Relaxed point defects in RhSe2Cl7 (P21/c)

Each is one defect in a periodic cell, named by the atoms that it adds and removes. Nearby atoms may have rearranged, and its site needn't be the most stable one. Unless it was free, the lattice is the bulk crystal's, which may come from another functional.

Ca in place of one Rh atom (CaCl56Rh7Se16, charge -1), loosely relaxed in r2SCAN+rVV10:
80
Lattice="-9.5556 0 -7.952 0 -12.8937 0 -5.1947 0 12.6466" pbc="T T T"
Ca -9.306 -11.579 -6.93
Cl -9.195 -8.98 -6.754
Se -7.022 -10.543 -5.618
Cl -10.424 -3.571 -5.019
Cl -9.998 -12.861 -4.414
Se -10.805 -5.387 -3.892
Cl -7.63 -9.978 -3.525
Cl -7.214 -5.011 -3.449
Cl -4.11 -10.117 -3.063
Rh -4.108 -7.79 -3.049
Cl -3.873 -5.416 -3.031
Cl -9.843 -7.945 -2.222
Cl -8.906 -2.71 -1.93
Se -6.121 -7.617 -1.77
Cl -6.787 -12.764 -1.693
Se -2.362 -8.488 -1.61
Cl -5.649 -2.914 -1.094
Cl -11.889 -10.144 -0.79
Rh -11.626 -7.842 -0.668
Cl -10.607 -0.146 -0.694
Cl -11.299 -5.467 -0.643
Cl -6.362 -9.353 -0.492
Cl -5.557 -6.233 -0.182
Se -9.719 -2.009 -0.051
Se -6.035 -1.06 -0.052
Cl -3.158 -8.929 0.357
Cl -2.444 -1.464 0.587
Se -9.814 -8.575 0.653
Cl -8.183 -11.87 1.35
Cl -8.843 -6.746 1.29
Cl -12.96 -2.974 1.354
Rh -7.943 -1.353 1.356
Cl -7.776 -3.667 1.491
Cl -4.89 -11.399 1.692
Cl -4.12 -3.78 2.072
Cl -12.592 -6.387 2.449
Se -13.436 -1.131 2.397
Cl -10.582 -9.316 2.544
Cl -1.979 -6.623 2.454
Se -2.323 -12.104 2.585
Cl -9.805 -1.406 2.843
Cl -6.928 -9.201 3.172
Cl -6.434 -0.99 3.222
Rh -6.736 -11.512 3.269
Cl -5.936 -6.188 3.413
Cl -2.204 -10.151 3.556
Se -4.939 -4.358 3.994
Cl -12.105 -11.28 4.4
Cl -11.508 -3.882 4.356
Se -8.705 -11.807 4.594
Cl -9.273 -6.59 4.731
Se -5.091 -10.867 4.833
Cl -8.269 -3.509 5.216
Cl -4.199 -12.747 5.424
Cl -3.584 -7.418 5.448
Rh -3.2 -5.061 5.421
Cl -2.936 -2.752 5.53
Cl -13.744 -1.293 5.451
Cl -9.012 -9.99 5.708
Cl -13.317 -6.226 5.863
Cl -7.992 -0.194 6.186
Se -12.31 -4.366 6.316
Se -8.611 -5.318 6.363
Cl -5.955 -10.291 6.723
Cl -5.084 -4.935 6.866
Cl -11.099 -12.376 7.566
Cl -10.756 -7.417 7.696
Rh -10.535 -5.043 7.722
Cl -10.409 -2.724 7.807
Cl -7.419 -7.806 8.141
Cl -6.745 -2.748 8.362
Cl -4.492 -12.877 8.619
Se -3.911 -7.507 8.768
Cl -8.677 -0.377 9.634
Cl -4.331 -9.355 9.811
Se -7.589 -2.135 10.265
Cl -6.191 -11.981 11.369
Cl -6.518 -6.641 11.522
Rh -5.821 -1.437 11.662
Cl -5.667 -3.751 11.792

Ca in place of one Rh atom (CaCl56Rh7Se16, charge +1), loosely relaxed in r2SCAN+rVV10:
80
Lattice="-9.5556 0 -7.952 0 -12.8937 0 -5.1947 0 12.6466" pbc="T T T"
Cl -8.778 -1.031 -6.885
Ca -9.686 -11.342 -6.441
Cl -8.341 -8.986 -6.363
Cl -10.46 -3.606 -4.965
Cl -7.892 -11.245 -4.259
Cl -10.591 -0.22 -4.149
Se -10.843 -5.443 -3.902
Cl -4.692 -10.055 -3.487
Cl -7.204 -4.94 -3.373
Rh -4.26 -7.783 -3.186
Cl -3.851 -5.455 -3.081
Cl -9.746 -8.124 -2.244
Se -2.425 -8.507 -1.871
Cl -8.976 -2.776 -1.818
Cl -6.841 -0.048 -1.794
Se -6.163 -7.471 -1.742
Cl -5.666 -3.03 -1.035
Cl -11.87 -10.214 -0.799
Cl -6.494 -9.362 -0.744
Rh -11.567 -7.912 -0.714
Cl -11.185 -5.553 -0.701
Cl -10.663 -0.209 -0.547
Cl -5.37 -6.337 -0.084
Se -6.062 -1.14 -0.091
Cl -3.079 -9.011 0.146
Se -9.74 -2.064 0.067
Se -9.771 -8.646 0.616
Cl -2.644 -1.467 0.705
Cl -8.715 -6.837 1.15
Cl -8.114 -11.876 1.322
Rh -7.908 -1.37 1.386
Cl -4.909 -11.287 1.467
Cl -13.028 -2.826 1.544
Cl -7.804 -3.68 1.575
Cl -4.199 -3.912 2.136
Cl -12.617 -6.328 2.342
Cl -2.007 -6.653 2.401
Se -2.686 -12.218 2.563
Cl -10.505 -9.201 2.594
Se -13.545 -1.023 2.608
Cl -9.648 -1.31 3.016
Cl -6.85 -9.219 3.092
Cl -6.231 -0.982 3.111
Rh -6.59 -11.514 3.184
Cl -2.088 -10.128 3.247
Cl -6.068 -6.191 3.609
Se -4.974 -4.391 4.1
Cl -11.53 -3.449 4.536
Se -8.477 -11.895 4.572
Cl -9.529 -6.372 4.615
Cl -12.123 -11.31 4.807
Se -4.903 -10.945 4.765
Cl -8.227 -3.428 5.322
Cl -3.54 -7.478 5.425
Rh -3.197 -5.122 5.459
Cl -4.249 -12.813 5.615
Cl -8.92 -9.971 5.631
Cl -2.951 -2.815 5.597
Cl -13.36 -5.904 5.762
Cl -7.615 -0.144 6.186
Se -8.703 -5.284 6.301
Se -12.346 -4.122 6.421
Cl -5.824 -10.076 6.509
Se -11.563 -10.626 6.876
Cl -5.003 -4.995 7.009
Cl -10.624 -12.59 7.17
Cl -10.922 -7.314 7.625
Rh -10.575 -4.953 7.741
Cl -7.558 -7.934 8.015
Cl -10.305 -2.67 8.004
Cl -6.705 -2.669 8.515
Se -3.865 -7.533 8.686
Cl -4.592 -12.746 8.848
Cl -8.593 -0.212 9.736
Cl -4.279 -9.357 9.804
Se -7.617 -2.036 10.373
Cl -6.506 -6.728 11.27
Cl -6.175 -11.832 11.682
Rh -5.93 -1.329 11.869
Cl -5.782 -3.643 11.961

Ca in place of one Rh atom (CaCl56Rh7Se16, charge +3), loosely relaxed in r2SCAN+rVV10:
80
Lattice="-9.5556 0 -7.952 0 -12.8937 0 -5.1947 0 12.6466" pbc="T T T"
Cl -9.614 -8.785 -7.406
Ca -9.216 -11.137 -6.461
Cl -10.489 -3.708 -5.048
Cl -10.263 -0.284 -4.433
Cl -7.715 -10.316 -4.242
Se -10.834 -5.485 -3.868
Cl -7.318 -4.956 -3.532
Cl -4.422 -10.115 -3.179
Rh -4.24 -7.767 -3.057
Cl -4.018 -5.434 -3.076
Cl -9.835 -8.029 -2.34
Cl -8.9 -2.86 -1.863
Cl -6.907 -0.044 -1.913
Se -6.249 -7.485 -1.741
Se -2.466 -8.178 -1.531
Cl -5.625 -3.001 -1.126
Cl -11.896 -10.203 -0.952
Cl -1.783 -6.223 -0.963
Rh -11.606 -7.925 -0.76
Cl -10.534 -0.173 -0.758
Cl -1.096 -11.876 -0.732
Cl -6.636 -9.355 -0.72
Cl -11.289 -5.565 -0.654
Se -6.084 -1.111 -0.224
Cl -5.627 -6.263 -0.082
Se -9.704 -2.036 -0.05
Cl -3.431 -8.851 0.276
Se -9.811 -8.654 0.597
Cl -2.446 -1.512 0.902
Cl -8.034 -11.885 1.242
Cl -8.824 -6.847 1.21
Rh -7.87 -1.369 1.306
Cl -7.828 -3.677 1.502
Cl -12.838 -2.435 1.541
Cl -4.803 -11.287 1.66
Cl -4.203 -4.047 2.057
Cl -12.742 -6.396 2.335
Se -2.453 -12.292 2.483
Cl -10.58 -9.301 2.518
Cl -1.956 -6.788 2.527
Se -13.631 -0.682 2.499
Cl -6.148 -1.046 2.996
Cl -9.436 -1.22 3.143
Rh -6.64 -11.616 3.194
Cl -1.925 -10.256 3.244
Cl -6.965 -9.324 3.252
Cl -6.09 -6.225 3.59
Se -5 -4.426 4.036
Cl -11.484 -3.927 4.281
Se -8.56 -12.119 4.497
Cl -9.421 -6.716 4.712
Se -4.97 -10.953 4.767
Cl -11.899 -10.412 5.174
Cl -8.265 -3.667 5.207
Cl -4.096 -12.839 5.394
Cl -3.63 -7.457 5.431
Rh -3.243 -5.112 5.463
Cl -13.565 -0.845 5.525
Cl -2.875 -2.84 5.608
Cl -13.393 -6.224 5.731
Cl -8.767 -10.067 5.931
Cl -7.725 -0.423 6.064
Se -12.37 -4.382 6.199
Se -8.687 -5.468 6.312
Cl -5.787 -10.301 6.636
Cl -5.111 -4.944 6.924
Se -10.88 -10.389 7.228
Cl -10.729 -12.521 7.379
Cl -10.969 -7.444 7.698
Rh -10.64 -5.048 7.664
Cl -10.312 -2.777 7.797
Cl -7.528 -7.85 8.173
Cl -5.029 -12.681 8.744
Se -3.948 -7.566 8.652
Cl -6.624 -2.864 8.708
Cl -4.377 -9.398 9.708
Cl -8.583 -0.409 9.793
Se -7.543 -2.15 10.519
Cl -5.416 -3.559 11.991
Rh -5.84 -1.298 11.951

Ca in place of one Rh atom (CaCl56Rh7Se16, atomic moments summing to 0.7 μB), loosely relaxed in r2SCAN+rVV10:
80
Lattice="-9.5556 0 -7.952 0 -12.8937 0 -5.1947 0 12.6466" pbc="T T T"
Ca -9.448 -11.635 -6.971
Cl -9.066 -9.096 -6.174
Se -7 -10.446 -5.471
Cl -6.161 -12.443 -5.075
Cl -10.416 -3.55 -5.011
Cl -10.021 -12.774 -4.491
Se -10.815 -5.374 -3.912
Cl -7.658 -10.135 -3.381
Cl -7.199 -4.999 -3.435
Cl -4.187 -10.115 -3.114
Rh -4.115 -7.79 -3.047
Cl -3.852 -5.42 -3.043
Cl -9.815 -7.971 -2.224
Cl -8.897 -2.701 -1.911
Se -2.321 -8.513 -1.695
Se -6.046 -7.533 -1.661
Cl -6.709 -12.788 -1.643
Cl -5.661 -2.959 -1.076
Cl -11.909 -10.145 -0.811
Rh -11.618 -7.844 -0.693
Cl -11.275 -5.476 -0.661
Cl -10.576 -0.129 -0.69
Cl -6.294 -9.313 -0.454
Cl -5.352 -6.233 -0.072
Se -9.708 -1.997 -0.036
Se -6.005 -1.116 -0.006
Cl -2.998 -9.03 0.309
Se -9.788 -8.59 0.598
Cl -2.465 -1.405 0.557
Cl -8.755 -6.78 1.179
Cl -8.131 -11.853 1.335
Cl -12.964 -3.047 1.368
Rh -7.931 -1.346 1.377
Cl -7.796 -3.658 1.536
Cl -4.875 -11.426 1.646
Cl -4.13 -3.747 2.086
Se -13.473 -1.185 2.334
Cl -2.015 -6.587 2.419
Cl -12.588 -6.384 2.41
Se -2.451 -12.095 2.499
Cl -10.505 -9.24 2.548
Cl -9.801 -1.348 2.862
Cl -6.833 -9.19 3.188
Cl -6.424 -0.984 3.245
Rh -6.689 -11.506 3.272
Cl -5.966 -6.135 3.445
Cl -2.418 -10.159 3.542
Se -4.939 -4.321 4.016
Cl -11.506 -3.85 4.375
Se -8.726 -11.723 4.493
Cl -12.192 -11.054 4.65
Cl -9.321 -6.59 4.714
Se -5.124 -10.868 4.939
Cl -8.266 -3.527 5.204
Cl -4.178 -12.756 5.405
Cl -3.572 -7.418 5.427
Rh -3.192 -5.057 5.418
Cl -13.758 -1.263 5.36
Cl -2.925 -2.751 5.554
Cl -9.015 -9.928 5.679
Cl -13.331 -6.179 5.83
Cl -8.239 -0.196 6.086
Se -8.615 -5.335 6.336
Se -12.305 -4.344 6.327
Cl -6.07 -10.497 6.847
Cl -5.07 -4.95 6.872
Cl -10.789 -7.423 7.721
Rh -10.536 -5.052 7.719
Cl -10.389 -2.736 7.804
Cl -7.441 -7.838 8.123
Cl -6.761 -2.769 8.33
Cl -4.512 -0.091 8.526
Se -3.901 -7.516 8.736
Cl -8.668 -0.342 9.54
Cl -4.292 -9.373 9.788
Se -7.645 -2.129 10.196
Cl -6.165 -11.951 11.267
Cl -6.438 -6.707 11.474
Rh -5.876 -1.422 11.593
Cl -5.77 -3.733 11.774

Ca in place of one Rh atom (CaCl56Rh7Se16, charge +2, atomic moments summing to 0.8 μB), loosely relaxed in r2SCAN+rVV10:
80
Lattice="-9.5556 0 -7.952 0 -12.8937 0 -5.1947 0 12.6466" pbc="T T T"
Cl -9.596 -8.751 -7.46
Ca -9.27 -11.097 -6.51
Cl -10.485 -3.696 -5.026
Cl -10.217 -0.275 -4.435
Cl -7.735 -10.319 -4.255
Se -10.827 -5.474 -3.84
Cl -7.308 -4.952 -3.524
Cl -4.436 -10.121 -3.165
Cl -4.017 -5.439 -3.08
Rh -4.245 -7.772 -3.045
Cl -9.827 -8.081 -2.298
Cl -8.891 -2.855 -1.868
Cl -6.899 -0.038 -1.904
Se -6.25 -7.477 -1.729
Se -2.464 -8.173 -1.521
Cl -5.621 -2.996 -1.121
Cl -11.9 -10.235 -0.893
Cl -1.804 -6.21 -0.95
Cl -1.082 -11.839 -0.807
Cl -10.532 -0.164 -0.762
Cl -6.629 -9.35 -0.707
Rh -11.621 -7.937 -0.728
Cl -11.281 -5.572 -0.648
Se -6.083 -1.111 -0.212
Cl -5.612 -6.26 -0.069
Se -9.708 -2.034 -0.06
Cl -3.428 -8.861 0.281
Se -9.822 -8.676 0.597
Cl -2.426 -1.493 0.87
Cl -8.037 -11.885 1.247
Cl -8.81 -6.875 1.212
Rh -7.878 -1.371 1.307
Cl -7.844 -3.678 1.494
Cl -12.835 -2.466 1.519
Cl -4.804 -11.305 1.666
Cl -4.199 -4.016 2.063
Cl -12.769 -6.414 2.344
Se -2.438 -12.321 2.507
Cl -10.574 -9.311 2.541
Cl -1.939 -6.779 2.539
Se -13.614 -0.695 2.467
Cl -6.164 -1.052 3.006
Cl -9.453 -1.219 3.129
Rh -6.641 -11.619 3.202
Cl -1.94 -10.27 3.268
Cl -6.945 -9.323 3.252
Cl -6.083 -6.211 3.582
Se -4.973 -4.421 4.055
Cl -11.486 -3.915 4.279
Se -8.566 -12.096 4.5
Cl -9.419 -6.704 4.709
Se -4.966 -10.971 4.778
Cl -11.908 -10.399 5.187
Cl -8.265 -3.65 5.21
Cl -4.132 -12.87 5.412
Cl -3.621 -7.474 5.44
Rh -3.222 -5.123 5.46
Cl -13.55 -0.788 5.487
Cl -2.878 -2.825 5.604
Cl -13.389 -6.218 5.729
Cl -8.769 -10.068 5.927
Cl -7.748 -0.412 6.07
Se -12.364 -4.377 6.202
Se -8.692 -5.452 6.317
Cl -5.788 -10.294 6.635
Cl -5.105 -4.934 6.922
Se -10.905 -10.395 7.238
Cl -10.75 -12.531 7.383
Cl -10.973 -7.458 7.704
Rh -10.635 -5.056 7.655
Cl -10.33 -2.77 7.803
Cl -7.539 -7.866 8.176
Se -3.958 -7.582 8.644
Cl -5.001 -12.703 8.696
Cl -6.621 -2.871 8.682
Cl -4.398 -9.417 9.703
Cl -8.593 -0.421 9.774
Se -7.513 -2.145 10.505
Rh -5.812 -1.27 11.907
Cl -5.43 -3.553 11.986
